Relaxed structures: Al0.25Ga0.75N/In0.1875Ga0.8125N on GaN(10−10)

Each layer is strained to the substrate's lattice, and an alloy is one quasirandom cell.

A superlattice of the two layers (Al8Ga50In6N64), relaxed in r2SCAN:
128
Lattice="10.362 0 0 0 6.364 0 0 0 22.3277" pbc="T T T"
Ga 3.872 1.604 0.917
N 5.838 1.629 0.88
Ga 9.056 1.594 0.884
N 5.839 4.737 0.891
Ga 3.872 4.761 0.92
Ga 9.056 4.77 0.887
N 0.651 1.554 0.968
N 0.652 4.81 0.97
Al 1.29 0.001 1.831
N 3.206 0.001 1.844
Ga 6.449 0.006 1.797
N 8.399 0.001 1.784
Ga 1.283 3.182 1.83
N 3.233 3.182 1.839
Al 6.457 3.178 1.794
N 8.358 3.182 1.78
N 0.654 0.003 3.601
Al 3.871 0.004 3.625
N 5.776 0.039 3.64
Ga 9.053 0.007 3.618
N 5.866 3.144 3.604
N 0.623 3.179 3.643
Ga 3.899 3.179 3.647
Ga 9.025 3.175 3.618
Ga 1.291 1.59 4.53
N 3.256 1.556 4.519
Al 6.445 1.585 4.534
N 8.35 1.584 4.526
Ga 1.29 4.774 4.526
N 3.263 4.807 4.515
Ga 6.452 4.781 4.528
N 8.409 4.779 4.526
N 5.855 1.558 6.345
N 0.65 1.628 6.359
Ga 3.886 1.594 6.363
Ga 9.041 1.59 6.354
N 0.66 4.736 6.361
Ga 3.876 4.769 6.365
N 5.836 4.806 6.383
Ga 9.052 4.774 6.362
Ga 1.279 0.002 7.229
Al 1.288 3.18 7.235
N 3.232 0.002 7.258
Al 6.458 0.002 7.268
N 8.361 0 7.261
N 3.205 3.179 7.304
Ga 6.451 3.182 7.282
N 8.402 3.182 7.272
N 0.657 3.183 8.996
N 0.629 6.362 9.036
Al 3.864 3.184 9.091
N 5.769 3.218 9.127
Ga 9.059 3.187 9.103
N 5.858 6.328 9.074
Ga 3.892 6.36 9.08
Ga 9.033 6.358 9.095
Ga 1.287 1.592 9.926
Ga 1.287 4.771 9.926
N 3.267 1.612 9.98
Ga 6.454 1.593 10.002
N 8.394 1.595 10.007
N 3.259 4.75 9.982
Al 6.45 4.771 9.999
N 8.338 4.767 10.002
N 0.54 1.574 11.676
N 0.526 4.79 11.669
Ga 3.956 1.579 11.816
Ga 3.968 4.784 11.81
N 5.916 4.775 11.823
Ga 8.984 4.783 11.843
N 5.896 1.589 11.874
Ga 8.998 1.58 11.855
N 3.355 3.185 12.661
In 1.243 3.186 12.777
Ga 6.521 3.187 12.812
N 8.468 3.182 12.847
In 1.301 6.36 12.801
N 3.428 6.36 12.832
Ga 6.472 6.358 12.841
N 8.424 6.363 12.861
In 3.897 3.182 14.688
N 6.007 3.185 14.696
Ga 9.043 3.183 14.735
Ga 3.907 6.363 14.742
N 5.856 6.361 14.718
Ga 9.042 6.363 14.729
N 0.609 0 14.791
N 0.637 3.182 14.801
N 3.203 1.501 15.741
Ga 1.254 1.576 15.695
Ga 6.512 1.582 15.663
N 8.433 1.585 15.675
Ga 1.254 4.788 15.697
Ga 6.513 4.782 15.667
N 8.434 4.779 15.677
N 3.202 4.862 15.742
N 0.542 1.609 17.451
Ga 3.958 1.586 17.532
N 5.903 1.589 17.531
Ga 9.004 1.599 17.543
N 0.542 4.755 17.452
Ga 3.957 4.778 17.533
N 5.902 4.775 17.534
Ga 9.005 4.765 17.544
N 3.366 0 18.416
In 1.258 0.001 18.548
Ga 6.52 0 18.504
N 8.464 0 18.531
N 3.435 3.182 18.534
Ga 6.471 3.182 18.52
N 8.421 3.182 18.54
In 1.312 3.182 18.573
In 3.913 0 20.434
N 6.022 0 20.394
Ga 9.032 0 20.424
Ga 3.916 3.182 20.44
N 5.865 3.183 20.398
Ga 9.032 3.183 20.411
N 0.624 0 20.572
N 0.596 3.183 20.565
Ga 6.511 1.607 21.36
N 8.443 1.599 21.359
N 3.192 1.696 21.436
N 3.194 4.669 21.438
Ga 6.51 4.758 21.367
N 8.443 4.766 21.362
Ga 1.252 1.605 21.459
Ga 1.253 4.759 21.46
